Relaxed structures from a DFT study of these cases:
- the reaction Hf(NMe2)4 → HfC8H24N4(H)* (in which the surface's O-H bond parts, with what it took from the surface in brackets; Hf(NMe2)4 = tetrakis(dimethylamido)hafnium) at a full inhibitor layer of ethanol (bound by EtOH + OH* → C2H5O* + H2O; 5.9 per nm²), less one molecule per cell, on amorphous HfO2 with 6.7 OH per nm²
- the reaction O-H* + Hf(NMe2)4 → O-Hf(NMe2)3* + HNMe2 (Hf(NMe2)4 = tetrakis(dimethylamido)hafnium) at a full inhibitor layer of ethanol (bound by EtOH + OH* → C2H5O* + H2O; 5.9 per nm²), less one molecule per cell, on amorphous HfO2 with 6.7 OH per nm²
- tetrakis(dimethylamido)hafnium adsorbed on a full inhibitor layer of ethanol (bound by EtOH + OH* → C2H5O* + H2O; 5.9 per nm²), less one molecule per cell, on amorphous HfO2 with 6.7 OH per nm²
- the reaction [C2H5O]* + Hf(NMe2)4 → NMe2* + [C2H5O]Hf(NMe2)3 (Hf(NMe2)4 = tetrakis(dimethylamido)hafnium) at a full inhibitor layer of ethanol (bound by EtOH + OH* → C2H5O* + H2O; 5.9 per nm²), less one molecule per cell, on amorphous HfO2 with 6.7 OH per nm²
- the reaction [C2H5O]* + Hf(NMe2)4 → NMe2* + [C2H5O]Hf(NMe2)3 (Hf(NMe2)4 = tetrakis(dimethylamido)hafnium) at a full inhibitor layer of ethanol (bound by EtOH + OH* → C2H5O* + H2O; 5.9 per nm²) on amorphous HfO2 with 6.7 OH per nm²
- the reaction O-H* + Hf(NMe2)4 → O-Hf(NMe2)3* + HNMe2 (Hf(NMe2)4 = tetrakis(dimethylamido)hafnium) at a full inhibitor layer of ethanol (bound by EtOH + OH* → C2H5O* + H2O; 5.9 per nm²) on amorphous HfO2 with 6.7 OH per nm²
- tetrakis(dimethylamido)hafnium adsorbed on a full inhibitor layer of ethanol (bound by EtOH + OH* → C2H5O* + H2O; 5.9 per nm²) on amorphous HfO2 with 6.7 OH per nm²
- the reaction Hf(NMe2)4 → HfC8H24N4(H)* (in which the surface's O-H bond parts, with what it took from the surface in brackets; Hf(NMe2)4 = tetrakis(dimethylamido)hafnium) at a full inhibitor layer of ethanol (bound by EtOH + OH* → C2H5O* + H2O; 5.9 per nm²) on amorphous HfO2 with 6.7 OH per nm²

They can include metastable forms and reference structures, such as a clean host or a free molecule. Learned potentials proposed many of the starting structures, and made any amorphous part.

A slab (C22H66Hf29N4O63), relaxed in r2SCAN+rVV10 with the first 49 atoms held:
184
Lattice="11.0452 0 0 -0.3012 10.8186 0 0 0 32.5" pbc="T T F"
H 3.936 6.808 6
O 4.147 7.473 6.655
H 0.503 1.544 7.021
H 2.618 3.776 7.005
O 1.034 0.885 7.479
O 1.971 3.436 7.627
H 6.892 8.544 7.691
O 1.544 9.102 7.869
O 9.528 8.735 8.066
Hf 3.057 7.979 8.209
H 4.377 10.627 8.22
O 2.018 6.307 8.3
O 4.565 9.685 8.312
O 6.901 8.257 8.61
Hf -0.088 9.996 8.559
O 10.165 4.413 8.75
Hf 2.333 1.742 8.914
O 4.261 1.958 8.916
Hf 1.026 4.792 8.981
H 6.879 6.044 8.958
O 9.872 0.572 9.287
O 6.962 5.309 9.578
O 7.571 2.533 9.751
Hf 8.725 8.243 9.782
O 1.72 0.124 9.932
Hf 5.617 9.168 10.042
O 1.548 3.061 10.13
Hf 8.717 4.309 10.109
O 3.958 7.954 10.117
Hf 5.618 2.347 10.356
O 9.403 6.454 10.389
O 10.53 9.066 10.431
O 5.564 0.263 10.567
Hf 8.797 1.012 10.78
O 7.66 9.826 10.836
O 0.983 5.385 10.872
O 5.046 4.194 10.951
O 6.887 7.56 10.973
O 9.74 2.813 11.216
Hf 6.206 5.764 11.69
O 1.466 8.172 11.661
Hf 0.733 10.249 11.7
Hf -0.152 6.857 11.828
Hf 0.517 3.438 11.92
O 7.726 4.499 11.956
O 4.279 2.079 12.061
O 6.846 1.814 12.203
Hf 3.387 7.977 12.179
O 5.192 9.052 12.168
O 9.964 0.183 12.262
O 0.997 1.49 12.355
O 4.171 6.122 12.351
Hf 5.164 0.298 12.641
O 10.273 5.038 12.572
O 2.785 10.198 12.558
Hf 4.036 3.963 12.816
O 9.4 8.113 12.819
Hf 7.371 8.662 12.768
O 2.068 4.001 13.152
O 6.769 6.861 13.459
O 6.714 10.447 13.498
Hf 7.464 3.15 13.586
O 5.795 4.315 13.623
O 0.44 9.915 13.731
O 0.42 6.861 13.877
Hf 10.769 1.069 13.99
O -0.066 3.156 14.195
O 3.02 8.124 14.242
O 8.844 1.751 14.314
Hf 10.255 5.143 14.548
O 4.475 0.032 14.552
O 8.301 4.705 14.831
Hf 10.157 8.613 14.751
Hf 2.244 10.095 14.754
O 3.848 2.794 14.884
H 5.651 5.084 14.941
O 7.884 8.711 14.94
O 6.505 1.876 14.983
O 1.527 1.237 15.089
Hf 1.867 3.343 15.117
O 3.223 5.219 15.12
Hf 7.869 0.159 15.162
Hf 1.93 6.796 15.327
Hf 7.526 6.611 15.411
O 9.587 10.516 15.381
O 9.558 6.826 15.566
O 0.765 5.04 15.786
O 5.778 5.517 15.853
O 0.988 8.624 15.855
Hf 4.838 1.451 15.956
O 3.326 0.01 16.704
O 6.495 0.102 16.758
Hf 4.168 4.88 16.956
H 7.831 3.06 17.076
O 2.476 3.54 17.194
O 2.909 6.633 17.197
H 6.608 8.937 17.211
O 5.133 2.961 17.411
O 7.484 6.924 17.381
H 4.923 9.424 17.369
C 5.953 9.74 17.551
H 1.875 1.116 17.668
H 9.125 8.134 17.74
C 2.443 0.191 17.811
H 7.3 4.579 17.807
H 2.878 8.594 17.768
H 1.418 10.186 17.816
H 0.641 3.019 17.982
C 7.444 3.515 17.992
H 1.019 4.734 18.041
H 9.27 10.588 18.004
C 1.448 3.739 18.177
H 9.803 5.766 18.156
C 2.887 7.609 18.239
C 8.443 7.439 18.262
H 10.688 1.059 18.423
C 6.155 2.858 18.421
H 0.765 7.574 18.516
H 8.938 1.335 18.555
H 6.325 1.801 18.631
C 9.729 0.601 18.709
O 4.823 5.418 18.7
H 8.191 3.403 18.783
H 3.806 7.515 18.818
C 9.265 6.341 18.915
H 7.94 8.027 19.042
C 6.185 9.996 19.025
C 3.221 0.24 19.109
H 3.944 1.062 19.089
C 1.669 7.443 19.114
H 7.229 10.237 19.231
H 5.767 3.325 19.329
H 3.459 10.128 19.284
H 5.563 10.807 19.399
H 8.621 5.661 19.474
C 1.974 3.576 19.584
H 1.648 6.453 19.575
H 9.995 6.762 19.61
H 5.669 7.032 19.634
H 5.933 9.099 19.597
H 10.26 9.052 19.657
H 2.338 2.567 19.767
H 2.794 4.272 19.765
C 5.497 5.959 19.792
H 6.496 5.507 19.86
H 1.67 8.193 19.909
H 2.558 0.411 19.96
N 9.738 0.143 20.076
H 0.405 10.293 20.079
H 1.177 3.793 20.3
C 10.436 9.931 20.29
H 3.755 6.208 21.05
H 5.351 2.091 21.08
H 7.152 3.877 21.096
C 4.736 5.727 21.085
H 8.414 8.144 21.213
H 4.587 4.658 21.256
H 10.435 9.585 21.337
H 0.594 1.644 21.574
H 5.735 0.53 21.817
Hf 8.816 0.463 21.846
N 7.345 1.879 21.775
H 6.766 7.841 21.768
C 5.927 1.604 21.882
C 7.627 3.296 21.9
H 8.704 3.482 21.85
H 5.289 6.13 21.936
C 7.753 8.212 22.079
N 7.68 9.569 22.568
C 0.514 1.673 22.664
H 5.512 1.966 22.837
H 8.132 7.519 22.847
H 7.26 3.704 22.855
H 0.672 2.716 22.983
H 1.347 1.083 23.08
N 10.273 1.17 23.094
H 5.831 9.307 23.567
C 6.854 9.67 23.753
H 6.765 10.712 24.082
C 10.16 1.17 24.536
H 7.263 9.09 24.594
H 9.191 0.775 24.855
H 10.938 0.548 25.008
H 10.257 2.183 24.953

A slab (C22H66Hf29N4O63), relaxed in r2SCAN+rVV10 with the first 49 atoms held:
184
Lattice="11.0452 0 0 -0.3012 10.8186 0 0 0 32.5" pbc="T T F"
H 3.936 6.808 6
O 4.147 7.473 6.655
H 0.503 1.544 7.021
H 2.618 3.776 7.005
O 1.034 0.885 7.479
O 1.971 3.436 7.627
H 6.892 8.544 7.691
O 1.544 9.102 7.869
O 9.528 8.735 8.066
Hf 3.057 7.979 8.209
H 4.377 10.627 8.22
O 2.018 6.307 8.3
O 4.565 9.685 8.312
O 6.901 8.257 8.61
Hf -0.088 9.996 8.559
O 10.165 4.413 8.75
Hf 2.333 1.742 8.914
O 4.261 1.958 8.916
Hf 1.026 4.792 8.981
H 6.879 6.044 8.958
O 9.872 0.572 9.287
O 6.962 5.309 9.578
O 7.571 2.533 9.751
Hf 8.725 8.243 9.782
O 1.72 0.124 9.932
Hf 5.617 9.168 10.042
O 1.548 3.061 10.13
Hf 8.717 4.309 10.109
O 3.958 7.954 10.117
Hf 5.618 2.347 10.356
O 9.403 6.454 10.389
O 10.53 9.066 10.431
O 5.564 0.263 10.567
Hf 8.797 1.012 10.78
O 7.66 9.826 10.836
O 0.983 5.385 10.872
O 5.046 4.194 10.951
O 6.887 7.56 10.973
O 9.74 2.813 11.216
Hf 6.206 5.764 11.69
O 1.466 8.172 11.661
Hf 0.733 10.249 11.7
Hf -0.152 6.857 11.828
Hf 0.517 3.438 11.92
O 7.726 4.499 11.956
O 4.279 2.079 12.061
O 6.846 1.814 12.203
Hf 3.387 7.977 12.179
O 5.192 9.052 12.168
O 9.966 0.185 12.261
O 4.171 6.122 12.349
O 0.997 1.491 12.356
Hf 5.167 0.299 12.641
O 10.273 5.038 12.572
O 2.785 10.198 12.559
Hf 4.035 3.962 12.815
O 9.4 8.114 12.818
Hf 7.371 8.664 12.768
O 2.066 4.006 13.153
O 6.767 6.862 13.458
O 6.715 10.448 13.499
Hf 7.464 3.151 13.586
O 5.795 4.315 13.621
O 0.44 9.915 13.731
O 0.419 6.861 13.877
Hf 10.771 1.069 13.991
O -0.065 3.156 14.196
O 3.02 8.124 14.242
O 8.846 1.751 14.312
Hf 10.255 5.143 14.548
O 4.479 0.029 14.551
O 8.301 4.704 14.834
Hf 10.155 8.614 14.752
Hf 2.246 10.094 14.752
O 3.846 2.793 14.876
H 5.649 5.077 14.943
O 7.885 8.711 14.939
O 6.505 1.879 14.981
O 1.528 1.236 15.094
Hf 1.867 3.345 15.119
O 3.222 5.22 15.126
Hf 7.87 0.163 15.163
Hf 1.929 6.798 15.329
Hf 7.523 6.609 15.408
O 9.587 10.517 15.384
O 9.555 6.827 15.564
O 0.763 5.042 15.788
O 5.778 5.51 15.855
O 0.99 8.626 15.853
Hf 4.837 1.453 15.951
O 3.339 0.007 16.703
O 6.508 0.123 16.769
Hf 4.165 4.889 16.961
H 7.825 3.018 17.225
O 2.47 3.548 17.194
O 2.913 6.643 17.197
H 6.642 8.967 17.239
O 5.104 2.958 17.412
O 7.473 6.93 17.375
H 4.957 9.441 17.413
C 5.987 9.77 17.58
H 1.895 1.124 17.659
H 9.078 8.182 17.747
C 2.447 0.191 17.802
H 2.866 8.605 17.759
H 1.411 10.196 17.791
H 7.249 4.55 17.886
H 0.665 2.993 18.028
H 9.869 5.833 18.032
C 7.383 3.491 18.106
H 1.003 4.719 18.058
H 9.144 10.74 18.106
C 1.457 3.735 18.195
C 2.907 7.623 18.235
C 8.439 7.435 18.252
H 10.856 0.922 18.409
C 6.072 2.838 18.469
H 0.795 7.578 18.588
H 9.232 1.578 18.712
H 6.233 1.778 18.669
O 4.839 5.434 18.698
C 9.852 0.684 18.79
C 9.312 6.334 18.827
H 3.846 7.548 18.783
H 8.081 3.394 18.944
C 3.201 0.22 19.115
H 3.923 1.043 19.123
C 1.721 7.438 19.149
H 7.94 7.966 19.076
C 6.232 10.03 19.051
H 8.693 5.595 19.335
H 3.439 10.107 19.286
H 7.266 10.317 19.25
H 5.64 3.293 19.363
H 5.577 10.804 19.449
H 5.807 7.048 19.496
C 2.016 3.597 19.593
H 1.72 6.439 19.589
H 10.023 6.735 19.553
H 6.026 9.117 19.613
C 5.559 6.009 19.746
H 9.986 9.001 19.671
H 2.421 2.602 19.769
H 2.815 4.323 19.76
H 6.522 5.489 19.851
H 2.515 0.374 19.951
H 1.748 8.169 19.96
H 0.379 9.987 19.965
N 9.889 0.21 20.151
H 1.224 3.786 20.323
C 10.386 9.822 20.278
H 3.861 6.5 20.999
C 4.8 5.945 21.058
H 6.685 3.607 21.2
H 4.567 4.91 21.32
H 10.417 9.473 21.321
H 8.93 4.604 21.364
H 7.801 8.63 21.427
H 1.069 1.484 21.56
H 6.424 1.949 21.762
N 8.405 2.636 21.94
H 5.404 6.369 21.864
Hf 9.252 0.78 21.986
C 6.978 2.872 21.961
H 6.178 8.852 22.098
H 10.219 3.678 22.156
C 9.141 3.865 22.152
C 7.253 8.921 22.326
C 1.152 1.263 22.628
H 1.899 0.461 22.744
N 7.626 10.252 22.742
H 6.641 3.267 22.934
H 1.562 2.16 23.118
H 8.883 4.336 23.114
H 7.465 8.176 23.109
N 10.911 0.887 23.173
H 5.832 10.667 23.799
C 6.924 10.663 23.943
H 7.514 0.862 24.236
C 10.999 0.557 24.577
H 7.143 10.001 24.795
H 0.347 10.54 24.758
H 10.023 0.263 24.97
H 0.312 1.409 25.175

A slab (C22H66Hf29N4O63), relaxed in r2SCAN+rVV10 with the first 49 atoms held:
184
Lattice="11.0452 0 0 -0.3012 10.8186 0 0 0 32.5" pbc="T T F"
H 3.936 6.808 6
O 4.147 7.473 6.655
H 0.503 1.544 7.021
H 2.618 3.776 7.005
O 1.034 0.885 7.479
O 1.971 3.436 7.627
H 6.892 8.544 7.691
O 1.544 9.102 7.869
O 9.528 8.735 8.066
Hf 3.057 7.979 8.209
H 4.377 10.627 8.22
O 2.018 6.307 8.3
O 4.565 9.685 8.312
O 6.901 8.257 8.61
Hf -0.088 9.996 8.559
O 10.165 4.413 8.75
Hf 2.333 1.742 8.914
O 4.261 1.958 8.916
Hf 1.026 4.792 8.981
H 6.879 6.044 8.958
O 9.872 0.572 9.287
O 6.962 5.309 9.578
O 7.571 2.533 9.751
Hf 8.725 8.243 9.782
O 1.72 0.124 9.932
Hf 5.617 9.168 10.042
O 1.548 3.061 10.13
Hf 8.717 4.309 10.109
O 3.958 7.954 10.117
Hf 5.618 2.347 10.356
O 9.403 6.454 10.389
O 10.53 9.066 10.431
O 5.564 0.263 10.567
Hf 8.797 1.012 10.78
O 7.66 9.826 10.836
O 0.983 5.385 10.872
O 5.046 4.194 10.951
O 6.887 7.56 10.973
O 9.74 2.813 11.216
Hf 6.206 5.764 11.69
O 1.466 8.172 11.661
Hf 0.733 10.249 11.7
Hf -0.152 6.857 11.828
Hf 0.517 3.438 11.92
O 7.726 4.499 11.956
O 4.279 2.079 12.061
O 6.846 1.814 12.203
Hf 3.387 7.977 12.179
O 5.192 9.052 12.168
O 9.966 0.185 12.26
O 4.171 6.122 12.35
O 0.998 1.491 12.356
Hf 5.164 0.298 12.641
O 10.273 5.038 12.571
O 2.786 10.198 12.558
Hf 4.036 3.962 12.815
O 9.4 8.114 12.819
Hf 7.371 8.662 12.768
O 2.067 4.005 13.153
O 6.77 6.861 13.458
O 6.714 10.447 13.499
Hf 7.464 3.151 13.585
O 5.794 4.315 13.623
O 0.441 9.916 13.73
O 0.419 6.861 13.877
Hf 10.769 1.07 13.989
O -0.065 3.156 14.193
O 3.02 8.125 14.243
O 8.844 1.752 14.314
Hf 10.255 5.143 14.548
O 4.476 0.036 14.553
O 8.301 4.706 14.831
Hf 10.157 8.614 14.751
Hf 2.245 10.096 14.754
O 3.846 2.793 14.877
H 5.646 5.09 14.944
O 7.883 8.71 14.941
O 6.505 1.877 14.985
O 1.525 1.236 15.095
Hf 1.867 3.343 15.118
O 3.222 5.221 15.127
Hf 7.867 0.16 15.164
Hf 1.928 6.797 15.328
Hf 7.526 6.612 15.412
O 9.586 10.515 15.377
O 9.559 6.827 15.566
O 0.764 5.038 15.786
O 5.776 5.523 15.855
O 0.989 8.628 15.853
Hf 4.838 1.457 15.956
O 3.335 0.011 16.704
O 6.498 0.107 16.765
Hf 4.165 4.889 16.962
H 7.823 3.065 17.064
O 2.478 3.538 17.195
O 2.897 6.637 17.201
H 6.609 8.947 17.243
O 5.133 2.971 17.411
O 7.49 6.925 17.381
H 4.928 9.442 17.413
C 5.962 9.759 17.579
H 1.896 1.124 17.675
H 9.136 8.128 17.737
C 2.458 0.196 17.815
H 7.315 4.583 17.813
H 2.863 8.598 17.771
H 1.429 10.195 17.821
H 0.676 2.953 18.016
C 7.448 3.515 17.988
H 0.983 4.686 18.04
H 9.198 10.48 17.989
H 10.708 0.916 18.201
C 1.453 3.711 18.188
H 9.81 5.77 18.182
C 2.862 7.613 18.242
C 8.446 7.441 18.262
H 8.988 1.316 18.389
C 6.156 2.868 18.421
H 0.735 7.59 18.493
C 9.744 0.554 18.585
H 6.321 1.811 18.634
O 4.832 5.442 18.695
H 8.2 3.386 18.772
H 3.771 7.517 18.835
C 9.261 6.347 18.931
H 7.942 8.039 19.033
C 6.208 10.031 19.049
C 3.24 0.24 19.11
H 3.969 1.056 19.088
C 1.632 7.45 19.1
H 7.252 10.28 19.242
H 5.771 3.341 19.328
H 3.472 10.124 19.286
H 5.887 0.021 19.426
H 8.613 5.668 19.485
C 1.997 3.59 19.592
H 1.599 6.457 19.553
H 9.981 6.775 19.633
H 5.657 7.105 19.558
H 5.966 9.137 19.63
H 10.197 9.076 19.741
H 2.432 2.609 19.775
H 2.768 4.342 19.772
H 6.519 5.607 19.822
C 5.511 6.035 19.758
H 1.627 8.193 19.902
N 9.801 0.247 19.993
H 2.579 0.418 19.962
H 0.429 10.277 19.99
H 1.187 3.748 20.31
C 10.45 10.003 20.272
H 7.18 4.048 21.024
H 3.785 6.294 21.036
C 4.776 5.835 21.07
H 8.272 8.447 21.134
H 5.412 2.233 21.191
H 4.652 4.77 21.282
H 10.473 9.759 21.349
H 1.043 1.225 21.714
H 8.782 3.708 21.695
Hf 8.973 0.72 21.775
N 7.451 2.079 21.758
C 7.714 3.504 21.815
H 5.337 6.281 21.895
H 5.879 0.705 21.956
C 6.049 1.784 21.968
H 6.774 8.156 22.025
C 7.811 8.515 22.121
N 7.857 9.869 22.62
C 0.804 1.618 22.705
H 1.181 2.652 22.747
H 7.395 3.939 22.776
H 8.335 7.811 22.787
N 10.425 1.56 22.947
H 5.693 2.175 22.935
H 1.374 1.038 23.448
H 6.228 9.64 23.95
C 7.278 9.97 23.943
C 10.085 2.123 24.238
H 7.592 0.188 24.298
H 10.417 3.17 24.32
H 9.002 2.117 24.393
H 7.82 9.36 24.682
H 10.546 1.568 25.07

A slab (C22H66Hf29N4O63), relaxed in r2SCAN+rVV10 with the first 49 atoms held:
184
Lattice="11.0452 0 0 -0.3012 10.8186 0 0 0 32.5" pbc="T T F"
H 3.936 6.808 6
O 4.147 7.473 6.655
H 0.503 1.544 7.021
H 2.618 3.776 7.005
O 1.034 0.885 7.479
O 1.971 3.436 7.627
H 6.892 8.544 7.691
O 1.544 9.102 7.869
O 9.528 8.735 8.066
Hf 3.057 7.979 8.209
H 4.377 10.627 8.22
O 2.018 6.307 8.3
O 4.565 9.685 8.312
O 6.901 8.257 8.61
Hf -0.088 9.996 8.559
O 10.165 4.413 8.75
Hf 2.333 1.742 8.914
O 4.261 1.958 8.916
Hf 1.026 4.792 8.981
H 6.879 6.044 8.958
O 9.872 0.572 9.287
O 6.962 5.309 9.578
O 7.571 2.533 9.751
Hf 8.725 8.243 9.782
O 1.72 0.124 9.932
Hf 5.617 9.168 10.042
O 1.548 3.061 10.13
Hf 8.717 4.309 10.109
O 3.958 7.954 10.117
Hf 5.618 2.347 10.356
O 9.403 6.454 10.389
O 10.53 9.066 10.431
O 5.564 0.263 10.567
Hf 8.797 1.012 10.78
O 7.66 9.826 10.836
O 0.983 5.385 10.872
O 5.046 4.194 10.951
O 6.887 7.56 10.973
O 9.74 2.813 11.216
Hf 6.206 5.764 11.69
O 1.466 8.172 11.661
Hf 0.733 10.249 11.7
Hf -0.152 6.857 11.828
Hf 0.517 3.438 11.92
O 7.726 4.499 11.956
O 4.279 2.079 12.061
O 6.846 1.814 12.203
Hf 3.387 7.977 12.179
O 5.192 9.052 12.168
O 9.962 0.179 12.262
O 0.994 1.492 12.354
O 4.169 6.128 12.356
Hf 5.133 0.295 12.63
O 10.261 5.029 12.56
O 2.782 10.203 12.561
Hf 4.061 3.969 12.838
O 9.4 8.116 12.778
Hf 7.368 8.674 12.767
O 2.073 4.026 13.172
O 6.764 6.864 13.48
O 6.679 10.463 13.492
Hf 7.429 3.165 13.596
O 5.804 4.317 13.626
O 0.432 9.918 13.727
O 0.42 6.856 13.851
Hf 10.754 1.068 13.986
O -0.063 3.144 14.204
O 3.04 8.143 14.236
O 8.829 1.741 14.295
Hf 10.244 5.131 14.528
O 4.438 0.087 14.565
Hf 10.121 8.602 14.72
Hf 2.223 10.108 14.753
O 3.86 2.78 14.861
O 8.291 4.659 14.893
O 7.915 8.741 14.866
Hf 7.861 0.142 15.143
O 1.529 1.232 15.085
O 6.542 1.912 15.124
Hf 1.887 3.333 15.118
O 3.276 5.231 15.188
Hf 1.935 6.795 15.271
Hf 7.434 6.535 15.409
O 9.592 10.528 15.398
O 9.517 6.797 15.465
O 0.773 5.046 15.752
O 0.982 8.602 15.82
Hf 4.825 1.469 15.974
O 5.908 5.704 16.409
H 6.309 8.657 16.431
H 4.633 9.188 16.459
O 6.054 10.686 16.614
O 3.267 0.03 16.776
C 5.616 9.344 16.907
Hf 4.197 5.019 17.003
O 2.467 3.485 17.209
H 9.228 3.579 17.22
O 2.83 6.695 17.169
H 9.625 8.277 17.224
O 7.813 7.283 17.332
O 5.118 3.019 17.527
H 1.125 10.247 17.463
H 1.755 1.145 17.624
H 0.514 2.946 17.589
H 9.133 5.332 17.576
H 8.22 9.277 17.564
C 2.205 0.155 17.725
C 8.656 8.283 17.762
H 2.509 8.598 17.779
H 0.916 4.618 17.944
C 1.301 3.597 18.014
H 7.07 3.806 18.02
C 9.087 4.326 17.999
H 8.909 1.55 18.125
H 0.396 7.35 18.09
C 2.525 7.601 18.213
C 5.583 9.011 18.382
H 10.471 0.813 18.49
H 5.558 7.924 18.483
H 5.261 0.546 18.593
N 7.799 4.092 18.684
H 9.912 4.228 18.722
H 7.322 6.173 18.74
C 1.187 7.292 18.841
C 9.442 0.933 18.854
C 4.985 2.656 18.902
H 4.714 9.429 18.884
H 6.479 9.379 18.887
H 8.664 10.768 18.85
H 6.739 1.383 19.004
O 4.348 5.421 18.988
H 3.323 7.558 18.95
C 5.664 1.348 19.203
H 3.923 2.603 19.156
C 8.986 8.171 19.247
C 2.313 10.742 19.172
H 1.188 6.29 19.276
H 2.83 9.796 19.31
C 7.341 5.299 19.41
C 1.499 3.214 19.466
H 5.397 3.448 19.53
H 9.466 7.215 19.453
H 9.688 8.952 19.544
H 3.252 0.713 19.563
H 1.819 2.181 19.575
H 0.961 8.01 19.635
H 6.345 5.116 19.8
H 1.41 10.707 19.787
H 2.234 3.858 19.943
H 8.087 8.246 19.866
H 0.552 3.318 20.006
H 5.511 1.072 20.247
N 9.403 1.537 20.176
H 8.049 5.54 20.227
C 3.955 5.589 20.308
H 2.871 5.767 20.382
H 10.423 5.614 20.457
Hf 8.423 3.212 20.627
H 4.4 7.702 20.626
H 0.222 0.818 20.868
H 4.138 4.654 20.871
H 5.735 6.641 21.042
C 10.207 0.825 21.148
C 4.648 6.73 21.054
H 9.575 10.601 21.249
C 10.496 5.376 21.52
H 0.508 5.155 21.724
H 7.337 0.488 21.872
N 9.64 4.262 21.877
N 7.053 2.561 21.95
H 10.127 1.296 22.132
H 10.232 6.286 22.08
H 4.321 6.726 22.098
H 6.524 4.575 22.308
H 5.745 0.984 22.472
C 6.816 1.234 22.473
H 5.228 3.412 22.605
C 6.313 3.569 22.687
C 9.797 3.928 23.28
H 7.163 1.145 23.515
H 10.828 3.617 23.504
H 9.128 3.113 23.565
H 6.573 3.563 23.757
H 9.571 4.791 23.923

A slab (C14H42Hf28O63), relaxed in r2SCAN+rVV10 with the first 49 atoms held:
147
Lattice="11.0452 0 0 -0.3012 10.8186 0 0 0 30" pbc="T T F"
H 3.936 6.808 6
O 4.147 7.473 6.655
H 0.503 1.544 7.021
H 2.618 3.776 7.005
O 1.034 0.885 7.479
O 1.971 3.436 7.627
H 6.892 8.544 7.691
O 1.544 9.102 7.87
O 9.528 8.735 8.066
Hf 3.057 7.979 8.209
H 4.377 10.627 8.22
O 2.018 6.307 8.3
O 4.565 9.685 8.312
O 6.901 8.257 8.61
Hf -0.088 9.996 8.559
O 10.165 4.413 8.75
Hf 2.333 1.742 8.914
O 4.261 1.958 8.916
Hf 1.026 4.792 8.981
H 6.879 6.044 8.958
O 9.872 0.572 9.287
O 6.962 5.309 9.578
O 7.571 2.533 9.751
Hf 8.725 8.243 9.782
O 1.72 0.124 9.932
Hf 5.617 9.168 10.042
O 1.548 3.061 10.13
Hf 8.717 4.309 10.109
O 3.958 7.954 10.117
Hf 5.618 2.347 10.356
O 9.403 6.454 10.389
O 10.53 9.066 10.431
O 5.564 0.263 10.567
Hf 8.797 1.012 10.78
O 7.66 9.826 10.836
O 0.983 5.385 10.872
O 5.046 4.194 10.951
O 6.887 7.56 10.973
O 9.74 2.813 11.216
Hf 6.206 5.764 11.69
O 1.466 8.172 11.661
Hf 0.733 10.249 11.7
Hf -0.152 6.857 11.828
Hf 0.517 3.438 11.92
O 7.726 4.499 11.956
O 4.279 2.079 12.061
O 6.846 1.814 12.203
Hf 3.387 7.977 12.179
O 5.192 9.052 12.168
O 9.962 0.186 12.266
O 4.17 6.12 12.348
O 0.996 1.492 12.355
Hf 5.175 0.304 12.643
O 10.275 5.036 12.576
O 2.783 10.196 12.561
Hf 4.034 3.963 12.814
O 9.398 8.112 12.818
Hf 7.37 8.659 12.766
O 2.067 3.996 13.152
O 6.764 6.861 13.466
O 6.722 10.446 13.482
Hf 7.462 3.151 13.586
O 5.792 4.315 13.622
O 0.439 9.913 13.729
O 0.409 6.866 13.882
Hf 10.778 1.07 13.992
O -0.063 3.158 14.208
O 3.017 8.115 14.24
O 8.85 1.758 14.313
O 4.485 0.016 14.55
Hf 10.25 5.15 14.553
O 8.296 4.707 14.844
Hf 10.155 8.613 14.75
Hf 2.25 10.088 14.751
O 6.483 1.858 14.936
O 3.848 2.792 14.901
H 5.652 5.062 14.947
O 7.885 8.721 14.941
Hf 7.886 0.158 15.143
O 1.539 1.228 15.087
Hf 1.86 3.344 15.125
O 3.206 5.209 15.125
Hf 1.923 6.798 15.337
Hf 7.513 6.617 15.424
O 9.597 10.52 15.39
O 9.545 6.833 15.576
O 0.755 5.055 15.8
O 5.775 5.49 15.863
O 0.987 8.628 15.852
Hf 4.841 1.438 15.951
O 3.068 10.797 16.709
O 6.586 0.178 16.782
Hf 4.155 4.867 16.952
H 7.779 2.862 17.216
O 2.455 3.511 17.181
O 2.921 6.644 17.196
O 5.089 2.93 17.436
H 10.697 3.631 17.445
O 7.437 6.936 17.389
H 1.864 1.057 17.588
H 3.072 8.621 17.709
H 6.498 9.144 17.692
C 2.466 0.174 17.799
H 1.481 10.138 17.839
H 0.251 2.018 17.876
H 7.298 4.432 17.869
H 9.012 8.191 17.851
H 9.864 5.856 18.025
C 6.47 10.205 17.962
H 8.621 10.442 18.034
C 7.386 3.37 18.101
C 0.231 3.067 18.176
C 2.948 7.657 18.207
C 1.623 3.653 18.34
C 8.385 7.405 18.306
H 0.811 7.795 18.393
C 6.044 2.802 18.499
H 1.529 4.718 18.577
H 5.603 10.355 18.615
O 4.796 5.382 18.707
C 7.747 10.623 18.668
H 6.129 1.743 18.753
C 9.29 6.308 18.837
H 3.823 7.488 18.832
H 8.027 0.866 18.914
H 8.104 3.253 18.917
C 1.682 7.638 19.033
C 3.193 0.344 19.115
H 3.862 1.208 19.08
H 10.749 3.131 19.132
H 2.141 3.166 19.175
H 7.862 7.873 19.152
H 8.706 5.532 19.331
H 5.648 3.319 19.376
H 3.479 10.276 19.366
H 1.569 6.685 19.554
H 9.993 6.722 19.565
H 5.684 6.99 19.615
H 7.888 10.058 19.59
C 5.451 5.933 19.807
H 1.707 8.433 19.783
H 2.474 0.514 19.921
H 6.419 5.43 19.941
H 3.668 6.326 20.963
C 4.615 5.791 21.066
H 4.39 4.739 21.254
H 5.146 6.191 21.932
